Relaxed surfaces of Pb4H2CO4Cl6 (P21/m)

Miller indices refer to the conventional cell with roughly a = 4.2 Å, b = 9.2 Å, c = 16.7 Å, beta = 91.8°. A slab's termination, or an adsorbate's site, needn't be the most stable one. Unless it was free, the lattice is the bulk crystal's, which may come from another functional.

A (001) slab (2 C, 12 Cl, 4 H, 8 O and 8 Pb atoms), relaxed in r2SCAN+rVV10 with the first 12 atoms held:
34
Lattice="4.176 0 0 0 9.1617 0 0 0 29.0062" pbc="T T F"
Pb 0.564 2.29 11.625
Pb 2.639 6.871 12.1
Cl 0.56 5.035 13.285
Cl 0.56 8.708 13.285
Cl 2.627 2.29 13.582
O 2.863 6.871 15.352
Pb 2.296 0.109 15.696
Pb 2.296 4.472 15.696
C 3.942 6.871 16.073
Cl 0.271 2.29 16.515
O 0.252 5.747 16.46
O 0.252 7.995 16.46
Cl 3.014 6.871 7.178
O 3.109 1.163 7.316
O 3.109 3.418 7.316
C 3.58 2.29 7.699
Pb 1.132 4.686 8.05
Pb 1.132 9.057 8.05
O 0.472 2.29 8.455
Cl 0.595 6.871 10.125
Cl 2.629 0.442 10.475
Cl 2.629 4.139 10.475
H 0.42 6.107 18.385
H 0.42 7.635 18.385
Cl 2.377 0.3 18.674
Cl 2.377 4.281 18.674
O 0.379 6.871 18.993
Pb 0.307 2.29 19.53
Pb 2.232 6.871 20.682
O 2.354 2.29 21.29
Cl 0.418 4.905 21.605
Cl 0.418 8.837 21.605
H 2.191 1.504 21.835
H 2.191 3.077 21.835

A (110) slab (6 C, 36 Cl, 12 H, 24 O and 24 Pb atoms), relaxed in r2SCAN+rVV10 with the first 44 atoms held:
102
Lattice="10.0685 0 0 0.2018 16.4952 0 0 0 27.2568" pbc="T T F"
H 3.459 6.362 11.443
H 8.563 9.743 11.382
O 8.174 11.7 11.418
O 4.169 6.963 11.742
O 9.242 9.125 11.716
Cl 4.281 14.572 11.7
Cl 9.129 1.515 11.759
O 5.237 4.387 12.04
H 9.951 9.726 12.015
H 4.848 6.345 12.076
C 8.995 12.063 12.336
Pb 1.183 3.612 12.418
O 0.151 11.675 12.35
Cl 0.927 14.849 12.45
Cl 5.757 1.197 12.531
Cl 1.002 6.589 12.503
Cl 6.014 9.453 12.629
Pb 6.129 12.426 12.849
O 8.548 12.757 13.337
Cl 8.375 4.403 13.492
Pb 8.365 7.386 13.593
Pb 8.455 16.003 13.628
Pb 3.426 16.478 13.629
Pb 3.314 8.599 13.664
Cl 3.304 11.582 13.765
O 3.131 3.228 13.92
Pb 5.55 3.559 14.408
Cl 5.665 6.532 14.628
Cl 5.921 14.788 14.725
Cl 0.683 1.136 14.807
Cl 0.608 9.396 14.754
Pb 0.427 12.373 14.839
C 2.684 3.922 14.921
O 1.459 4.31 14.907
H 1.727 6.26 15.242
H 6.83 9.641 15.181
O 6.442 11.598 15.216
O 2.437 6.861 15.54
O 7.51 9.023 15.515
Cl 2.549 14.47 15.498
Cl 7.397 1.413 15.557
O 3.505 4.285 15.839
H 8.219 9.624 15.814
H 3.116 6.243 15.874
Cl 3.895 1.338 7.451
Cl 5.967 14.473 7.845
H 9.718 9.591 7.916
O 0.582 9.545 8.188
O 9.515 14.036 8.407
H 0.743 10.437 8.549
Cl 7.573 9.513 8.634
Cl 7.541 1.415 8.694
Pb 2.794 3.524 8.821
Cl 2.914 6.658 8.768
C 0.446 13.419 8.941
Pb 7.656 12.514 9.052
O 0.396 12.164 9.187
O 1.458 14.124 9.339
Pb 5.223 0.045 9.464
Cl 10.072 4.399 9.721
Pb 10.053 16.154 9.672
Pb 0.49 7.601 9.819
O 4.881 3.527 10.02
Pb 5.263 8.643 9.988
Cl 4.963 11.556 10.036
Cl 2.345 1.357 10.707
Pb 7.372 3.596 10.718
Cl 7.316 6.637 10.813
Cl 7.785 14.893 10.919
Cl 2.334 9.431 10.971
Pb 2.219 12.542 11.026
C 4.43 4.088 11.097
O 3.181 4.399 11.137
O 8.498 11.586 16.12
Pb 9.459 3.443 16.231
C 7.248 11.897 16.16
Cl 3.894 1.093 16.338
Cl 9.345 6.554 16.286
Cl 4.362 9.348 16.444
Pb 4.306 12.39 16.539
Cl 9.334 14.628 16.55
Cl 6.715 4.429 17.22
O 6.797 12.459 17.237
Pb 6.415 7.343 17.268
Pb 1.12 8.385 17.438
Cl 1.606 11.587 17.536
Pb 1.827 16.327 17.585
Pb 6.456 15.94 17.793
O 0.152 1.861 17.918
O 1.214 3.821 18.07
Pb 4.022 3.472 18.205
C 1.165 2.566 18.316
Pb 8.885 12.461 18.436
Cl 8.765 9.328 18.489
Cl 4.105 6.472 18.623
Cl 4.138 14.57 18.563
H 0.867 5.548 18.708
O 2.164 1.949 18.85
O 1.029 6.44 19.069
H 1.961 6.395 19.34
Cl 5.712 1.513 19.411
Cl 7.784 14.647 19.806

A (012) slab (4 C, 24 Cl, 8 H, 16 O and 16 Pb atoms), relaxed in r2SCAN+rVV10 with the first 32 atoms held:
68
Lattice="4.176 0 0 0.4864 24.6504 0 0 0 27.1448" pbc="T T F"
Cl 1.047 12.332 11.262
Cl 0.828 0.135 11.392
Pb 0.78 3.404 11.589
O 0.738 8.007 11.642
O 3.35 9.583 11.57
Cl 3.419 21.84 11.646
Pb 1.051 15.482 11.864
C 0.252 9.101 12.106
Cl 3.129 17.639 12.212
Cl 2.862 5.457 12.325
H 2.806 1.301 12.785
O 2.843 2.275 12.843
O 0.738 9.678 13.146
H 0.884 6.965 13.338
Cl 3.114 14.173 13.318
Pb 2.782 11.137 13.431
Pb 1.394 22.914 13.714
H 2.806 2.435 13.806
Cl 1.062 19.878 13.826
O 3.438 24.373 13.999
O 0.847 7.125 14.301
H 0.884 8.1 14.36
Cl 0.828 3.943 14.819
Cl 1.047 16.412 14.933
C 3.437 0.299 15.039
Pb 3.125 18.569 15.281
O 2.951 1.394 15.503
Cl 0.757 12.211 15.499
Pb 2.91 5.997 15.556
O 0.826 24.467 15.575
Cl 2.862 9.266 15.753
Cl 3.129 21.719 15.883
H 0.857 0.612 7.13
Cl 1.02 12.917 7.579
Pb 1.497 15.914 7.772
O 3.449 17.382 7.804
O 0.866 0.501 8.086
H 1.001 1.394 8.449
Cl 1.034 9.506 8.706
Cl 1.343 21.925 8.743
C 3.941 18.004 8.813
Pb 3.346 11.516 9.21
O 3.476 19.089 9.283
Cl 0.766 5.461 9.442
O 0.864 17.52 9.352
Pb 3.423 23.879 9.58
Cl 2.844 2.396 9.681
Cl 3.109 14.864 9.714
Pb 2.902 7.361 10.205
Pb 1.414 19.71 10.611
Pb 2.762 14.341 16.534
Pb 0.787 2.04 16.939
Cl 1.067 19.187 17.431
Cl 0.845 7.004 17.463
Pb 0.753 10.171 17.564
Cl 2.924 3.939 17.702
O 3.312 16.531 17.793
O 0.7 14.961 17.862
Pb 0.83 22.535 17.935
C 4.411 16.047 18.332
Cl 2.833 12.126 18.402
Cl 3.142 24.545 18.439
H 2.688 8.006 18.695
O 2.823 8.899 19.059
O 0.727 16.669 19.341
Pb 2.679 18.136 19.373
Cl 3.156 21.134 19.566
H 2.833 8.789 20.015

A (011) slab (4 C, 24 Cl, 8 H, 16 O and 16 Pb atoms), relaxed in r2SCAN+rVV10 with the first 26 atoms held:
68
Lattice="4.176 0 0 0.4864 18.8635 0 0 0 29.922" pbc="T T F"
O 3.438 10.127 11.708
Cl 1.314 12.761 11.89
O 1.225 18.728 12.17
O 1.333 15.938 12.434
Pb 1.051 5.77 12.844
H 1.37 16.841 12.806
Pb 2.782 1.152 12.914
Pb 1.394 10.078 13.195
Pb 3.396 14.463 13.254
Cl 3.114 4.059 13.794
Cl 3.129 7.697 13.873
Cl 3.348 17.491 14.502
Cl 3.419 11.854 14.703
Cl 0.757 1.495 15.219
Cl 1.314 14.722 15.42
Cl 1.047 5.652 16.049
Cl 1.062 9.29 16.128
Pb 2.782 3.271 16.727
Pb 1.266 17.75 16.668
Pb 1.394 12.197 17.008
Pb 3.125 7.579 17.078
H 3.292 15.372 17.116
O 3.329 16.274 17.488
O 3.438 13.485 17.752
Cl 2.862 0.589 18.032
O 0.738 3.222 18.214
Cl 1.257 15.834 7.411
Cl 1.349 10.377 7.714
Cl 0.985 4.806 7.866
Cl 1.078 1.183 8.031
Pb 3.165 17.761 8.654
Pb 1.38 7.953 8.949
H 3.201 11.157 8.908
Pb 1.251 13.458 8.967
Pb 2.972 3.287 9.071
O 3.33 11.927 9.5
O 3.403 8.979 9.772
Cl 3.355 15.034 10.194
O 1.241 17.619 10.212
H 3.288 11.554 10.404
Cl 3.086 5.91 10.644
O 3.328 0.231 10.664
C 3.918 9.242 10.913
C 0.735 18.497 10.999
O 0.863 8.66 11.218
Cl 1.015 3.018 11.267
H 1.369 16.126 11.475
H 3.293 16.087 18.447
O 3.313 4.689 18.704
Cl 3.161 10.332 18.655
C 3.927 13.715 18.923
C 0.258 4.107 19.009
Cl 1.09 7.439 19.278
O 0.848 13.118 19.259
H 0.888 1.795 19.518
O 3.422 14.593 19.71
Cl 1.307 17.178 19.728
O 0.773 4.37 20.15
O 0.846 1.422 20.422
Pb 1.204 10.062 20.851
H 0.975 2.192 21.014
Pb 2.796 5.396 20.973
Pb 3.411 18.755 20.955
Pb 1.497 14.451 21.268
Cl 3.098 12.166 21.891
Cl 3.191 8.543 22.056
Cl 2.827 2.972 22.208
Cl 3.406 16.378 22.511

A (100) slab (6 C, 36 Cl, 12 H, 24 O and 24 Pb atoms), relaxed in r2SCAN+rVV10 with the first 46 atoms held:
102
Lattice="9.1617 0 0 0 16.4964 0 0 0 29.0962" pbc="T T F"
Cl 2.29 1.504 11.45
Cl 6.871 11.622 11.567
O 1.166 11.676 11.588
O 3.415 11.676 11.588
O 6.871 3.266 11.738
C 2.29 12.049 12.084
C 6.871 3.955 12.838
O 2.29 12.737 13.184
O 5.747 4.328 13.334
O 7.995 4.328 13.334
Cl 2.29 4.382 13.355
Cl 5.035 1.144 13.549
Cl 8.708 1.144 13.549
H 6.108 6.28 13.538
H 7.634 6.28 13.538
O 6.871 6.89 13.519
Pb 2.29 7.365 13.466
Cl 6.871 14.5 13.472
Pb 2.29 15.982 13.504
Cl 4.852 9.403 13.574
Cl 8.89 9.403 13.574
Pb 4.69 12.377 13.741
Pb 9.053 12.377 13.741
Pb 0.109 3.503 15.355
Pb 4.472 3.503 15.355
Cl 0.272 6.478 15.522
Cl 4.309 6.478 15.522
Cl 0.454 14.736 15.547
Cl 4.127 14.736 15.547
Cl 2.29 1.381 15.624
Pb 6.871 8.516 15.631
O 2.29 8.991 15.578
H 1.527 9.6 15.558
H 3.054 9.6 15.558
Pb 6.871 16.395 15.592
Cl 6.871 11.499 15.741
O 1.166 11.553 15.762
O 3.415 11.553 15.762
O 6.871 3.143 15.912
C 2.29 11.926 16.259
C 6.871 3.832 17.012
O 2.29 12.614 17.358
O 5.747 4.205 17.509
O 7.995 4.205 17.509
Cl 2.29 4.259 17.529
Cl 6.871 14.377 17.646
H 1.537 9.798 7.35
H 3.044 9.798 7.35
O 2.29 9.188 7.426
O 1.169 11.824 7.545
O 3.411 11.824 7.545
C 2.29 12.244 7.968
O 2.29 13.11 8.987
Cl 6.871 14.51 8.988
Cl 2.29 4.481 9.339
Cl 4.952 1.319 9.381
Cl 8.79 1.319 9.381
Pb 2.29 7.594 9.455
Cl 4.832 9.473 9.469
Cl 8.91 9.473 9.469
Pb 4.638 12.41 9.526
Pb 9.105 12.41 9.526
Pb 2.29 16.13 9.497
Pb 6.871 16.463 10.963
Pb 0.183 3.554 11.228
Pb 4.398 3.554 11.228
Cl 0.518 14.903 11.247
Cl 4.063 14.903 11.247
Cl 0.245 6.599 11.353
Cl 4.336 6.599 11.353
Pb 6.871 8.756 11.428
O 2.29 9.136 11.409
H 1.519 9.74 11.364
H 3.061 9.74 11.364
H 6.1 6.141 17.732
H 7.642 6.141 17.732
O 6.871 6.744 17.687
Pb 2.29 7.125 17.668
Cl 4.826 9.282 17.743
Cl 8.916 9.282 17.743
Cl 5.099 0.978 17.849
Cl 8.643 0.978 17.849
Pb 4.764 12.327 17.868
Pb 8.979 12.327 17.868
Pb 2.29 15.914 18.133
Pb 0.057 3.47 19.57
Pb 4.524 3.47 19.57
Cl 0.251 6.407 19.627
Cl 4.329 6.407 19.627
Pb 6.871 8.287 19.641
Pb 6.871 16.247 19.599
Cl 0.372 14.562 19.715
Cl 4.209 14.562 19.715
Cl 6.871 11.4 19.757
Cl 2.29 1.37 20.108
O 6.871 2.77 20.109
C 6.871 3.636 21.128
O 5.75 4.057 21.551
O 7.992 4.057 21.551
H 6.118 6.083 21.746
H 7.625 6.083 21.746
O 6.871 6.693 21.67

A (10-1) slab (6 C, 36 Cl, 12 H, 24 O and 24 Pb atoms), relaxed in r2SCAN+rVV10 with the first 44 atoms held:
102
Lattice="9.1617 0 0 0 16.897 0 0 0 28.459" pbc="T T F"
H 6.108 7.502 11.623
H 7.634 7.502 11.623
Cl 2.29 5.617 11.915
O 5.747 5.56 11.908
O 7.995 5.56 11.908
Cl 6.871 13.103 12.469
O 1.166 13.161 12.475
O 3.415 13.161 12.475
H 1.527 11.218 12.761
H 3.054 11.218 12.761
Cl 5.035 2.528 12.903
Cl 8.708 2.528 12.903
O 2.29 10.632 12.93
C 2.29 13.645 12.865
Pb 6.871 10.185 13.099
Pb 2.29 0.91 13.269
Cl 0.272 8.184 13.497
Cl 4.309 8.184 13.497
Cl 6.871 16.363 13.604
O 2.29 14.584 13.76
Pb 0.109 5.26 14.07
Pb 4.472 5.26 14.07
Pb 4.69 14.372 14.389
Pb 9.053 14.372 14.389
O 6.871 5.049 14.699
Cl 2.29 3.27 14.855
Cl 4.852 11.449 14.962
Cl 8.89 11.449 14.962
Pb 6.871 1.826 15.19
Pb 2.29 9.447 15.36
O 6.871 9 15.529
Cl 0.454 0.207 15.556
Cl 4.127 0.207 15.556
C 6.871 5.988 15.594
H 6.108 8.414 15.698
H 7.634 8.414 15.698
Cl 2.29 6.529 15.99
O 5.747 6.472 15.984
O 7.995 6.472 15.984
Cl 6.871 14.015 16.544
O 1.166 14.073 16.551
O 3.415 14.073 16.551
H 1.527 12.13 16.836
H 3.054 12.13 16.836
Pb 2.29 7.198 7.607
Cl 2.29 4.499 7.913
O 1.169 12.225 8.479
O 3.412 12.225 8.479
H 1.539 10.299 8.586
H 3.042 10.299 8.586
O 2.29 9.681 8.701
Cl 4.951 1.638 8.837
Cl 8.791 1.638 8.837
C 2.29 12.735 8.796
Cl 6.871 15.224 9.184
Cl 0.307 7.165 9.321
Cl 4.274 7.165 9.321
Pb 2.29 0.012 9.376
O 2.29 13.811 9.583
Pb 0.157 4.224 10.165
Pb 4.423 4.224 10.165
Pb 4.635 13.278 10.312
Pb 9.108 13.278 10.312
O 6.871 4.304 10.462
Pb 6.871 0.61 10.658
Cl 2.29 2.306 10.818
Cl 4.739 10.53 10.947
Cl 9.004 10.53 10.947
Pb 2.29 8.729 11.313
Cl 0.516 16.174 11.358
Cl 4.065 16.174 11.358
C 6.871 5.137 11.461
O 6.871 8.101 11.542
O 2.29 11.531 16.917
C 2.29 14.496 16.998
Cl 5.097 3.458 17.101
Cl 8.646 3.458 17.101
Pb 6.871 10.904 17.146
Cl 0.158 9.103 17.512
Cl 4.423 9.103 17.512
Cl 6.871 0.43 17.641
Pb 2.29 2.126 17.801
O 2.29 15.329 17.997
Pb 0.054 6.355 18.147
Pb 4.527 6.355 18.147
Pb 4.738 15.408 18.294
Pb 9.004 15.408 18.294
O 6.871 5.822 18.876
Pb 6.871 2.724 19.083
Cl 4.887 12.467 19.138
Cl 8.855 12.467 19.138
Cl 2.29 4.409 19.275
Cl 0.371 1.098 19.622
Cl 4.21 1.098 19.622
C 6.871 6.897 19.663
O 6.871 9.952 19.758
H 6.12 9.333 19.873
H 7.623 9.333 19.873
O 5.75 7.408 19.98
O 7.992 7.408 19.98
Cl 6.871 15.133 20.546
Pb 6.871 12.435 20.852

A (11-1) slab (6 C, 36 Cl, 12 H, 24 O and 24 Pb atoms), relaxed in r2SCAN+rVV10 with the first 36 atoms held:
102
Lattice="10.0685 0 0 -1.5303 16.8275 0 0 0 25.3855" pbc="T T F"
Pb 5.046 9.771 10.729
Pb 0.029 8.573 10.933
Pb 2.159 13.712 11.021
Cl 4.281 15.904 11.19
Cl 7.489 2.304 11.296
Cl 0.038 5.644 11.509
Cl 2.34 10.793 11.61
O 8.174 13.043 11.564
Cl 0.927 16.344 11.859
H 8.563 11.128 11.971
Cl 7.397 7.975 12.134
O 4.863 4.596 12.191
O -0.827 10.601 12.436
C -1.073 13.603 12.377
O 0.151 13.229 12.478
Pb 4.956 1.369 12.64
Pb 7.282 5.029 12.591
H -0.117 11.254 12.592
Pb 9.985 0.906 12.746
H 3.459 7.848 12.794
Pb 6.129 14.073 12.794
O 3.191 5.873 12.908
O 4.169 8.501 12.949
C 4.416 5.498 13.009
O 8.548 14.505 13.195
Cl 6.014 11.127 13.251
H 4.848 7.974 13.414
Cl 2.415 2.758 13.527
O 5.237 6.059 13.821
Cl 1.002 8.309 13.775
Cl 3.304 13.458 13.877
Cl 5.921 16.798 14.089
Cl 9.129 3.198 14.195
Pb 1.183 5.39 14.364
Pb 3.314 10.529 14.452
Pb 8.365 9.331 14.657
Cl 6.106 14.918 7.277
Pb 1.812 7.619 7.528
Pb 3.813 13.021 7.504
Cl 9.262 1.556 7.631
Cl 1.913 4.904 7.711
Cl 3.977 10.2 7.892
O -0.165 12.29 7.892
Cl 2.687 15.569 8.125
Cl 9.325 7.216 8.322
H 0.306 10.475 8.256
O 6.69 3.923 8.457
O 0.932 9.836 8.658
C 0.628 12.905 8.66
Pb 7.072 0.369 8.84
H 1.753 10.358 8.753
O 1.871 12.555 8.784
Pb 9.009 4.186 8.983
Pb 7.909 13.162 9.13
Pb 1.908 0.222 9.226
C 6.275 4.77 9.308
O 5.075 5.225 9.316
H 6.745 7.757 9.33
O 5.784 7.851 9.297
H 5.434 6.938 9.406
O 0.186 13.855 9.439
Cl 7.744 10.392 9.617
Cl 4.123 1.924 9.749
Cl 4.928 12.804 9.988
Cl 2.725 7.58 10.055
O 7.146 5.263 10.162
Cl 7.694 16.034 10.33
Pb 3.115 4.585 10.414
Cl 0.834 2.435 10.558
Cl 2.508 16.667 14.827
Pb 0.227 14.516 14.971
Cl 5.717 3.068 15.056
O 6.264 13.839 15.223
Cl 0.617 11.522 15.33
Cl 8.483 6.297 15.398
Cl 0.749 0.35 15.636
Cl 5.666 8.709 15.769
O 3.157 5.247 15.947
H 7.977 12.164 15.98
H 6.665 11.345 16.056
O 7.626 11.25 16.088
O 8.336 13.876 16.07
C 7.136 14.332 16.077
Pb 2.965 2.053 16.16
Pb 5.501 5.939 16.256
Pb 4.402 14.916 16.403
Pb 7.869 1.905 16.545
O 1.472 6.546 16.602
H 1.589 8.744 16.633
C 2.715 6.197 16.726
O 2.41 9.266 16.728
O 6.721 15.179 16.929
H 3.036 8.627 17.129
Cl 4.086 11.886 17.064
Cl 0.655 3.532 17.261
O 3.507 6.812 17.493
Cl -0.635 8.902 17.494
Cl 1.429 14.197 17.675
Cl 5.679 0.718 17.755
Pb -0.471 6.08 17.882
Pb 1.53 11.483 17.858
Cl 7.305 4.184 18.108

A (001) slab (2 C, 12 Cl, 4 H, 8 O and 8 Pb atoms), relaxed in r2SCAN+rVV10:
34
Lattice="4.176 0 0 0 9.1617 0 0 0 34.2873" pbc="T T F"
H 2.676 8.66 7.576
O 3.559 8.309 7.733
H 3.944 8.9 8.396
Pb 3.365 6.334 9.812
Cl 1.27 4.409 10.238
Cl 1.272 8.31 10.251
O 3.331 0.695 12.538
O 3.328 2.952 12.541
Cl 3.357 6.406 12.514
C 3.811 1.824 12.887
Pb 1.33 4.143 13.274
Pb 1.335 8.67 13.294
O 0.746 1.825 13.587
Cl 0.952 6.415 15.388
Cl 3.015 0.014 15.727
Cl 3.011 3.658 15.723
Pb 0.944 1.858 16.969
Pb 3.005 6.459 17.324
Cl 0.928 4.61 18.559
Cl 0.944 8.254 18.575
Cl 2.997 1.843 18.904
O 3.21 6.454 20.71
Pb 2.629 4.131 20.971
Pb 2.621 8.766 21.043
C 0.146 6.448 21.409
O 0.633 5.318 21.741
Cl 0.601 1.88 21.779
O 0.622 7.575 21.771
Cl 2.683 3.829 24.001
Cl 2.687 9.093 24.078
Pb 0.589 1.862 24.48
H 0.034 4.49 25.81
O 0.431 3.935 26.496
H 1.318 4.293 26.613

A (001) slab (4 C, 24 Cl, 8 H, 16 O and 16 Pb atoms), relaxed in r2SCAN+rVV10 with the first 36 atoms held:
68
Lattice="4.176 0 0 0 9.1617 0 0 0 45.4954" pbc="T T F"
Cl 2.627 2.29 13.582
O 2.863 6.871 15.352
Pb 2.296 0.109 15.696
Pb 2.296 4.472 15.696
C 3.942 6.871 16.073
Cl 0.271 2.29 16.515
O 0.252 5.747 16.46
O 0.252 7.995 16.46
H 0.397 6.108 18.418
H 0.397 7.634 18.418
Cl 2.375 0.272 18.674
Cl 2.375 4.309 18.674
O 0.36 6.871 19.027
Pb 0.293 2.29 19.5
Pb 2.423 6.871 20.714
O 2.356 2.29 21.187
Cl 0.341 4.852 21.54
Cl 0.341 8.89 21.54
H 2.319 1.527 21.796
H 2.319 3.054 21.796
Cl 2.446 6.871 23.699
O 2.465 1.166 23.754
O 2.465 3.415 23.754
C 2.951 2.29 24.141
Pb 0.421 4.69 24.518
Pb 0.421 9.053 24.518
O 4.029 2.29 24.862
Cl 0.09 6.871 26.632
Cl 2.156 0.454 26.93
Cl 2.156 4.127 26.93
Pb 0.078 2.29 28.114
Pb 2.152 6.871 28.589
Cl 0.074 5.035 29.774
Cl 0.074 8.708 29.774
Cl 2.141 2.29 30.071
O 2.377 6.871 31.842
Cl 3.017 6.871 7.17
O 3.113 1.163 7.314
O 3.113 3.418 7.314
C 3.585 2.29 7.697
Pb 1.137 4.687 8.046
Pb 1.137 9.056 8.046
O 0.477 2.29 8.453
Cl 0.595 6.871 10.119
Cl 2.632 0.442 10.472
Cl 2.632 4.139 10.472
Pb 0.576 2.29 11.617
Pb 2.635 6.871 12.097
Cl 0.562 5.039 13.286
Cl 0.562 8.703 13.286
Pb 1.813 0.117 32.189
Pb 1.813 4.464 32.189
C 3.456 6.871 32.559
O 3.943 5.747 32.945
O 3.943 7.996 32.945
Cl 3.964 2.29 33.024
H 4.111 6.107 34.869
H 4.111 7.635 34.869
Cl 1.892 0.301 35.169
Cl 1.892 4.28 35.169
O 4.07 6.871 35.478
Pb 3.998 2.29 36.034
Pb 1.747 6.871 37.166
O 1.869 2.29 37.792
Cl 4.108 4.906 38.095
Cl 4.108 8.836 38.095
H 1.707 1.504 38.337
H 1.707 3.077 38.337
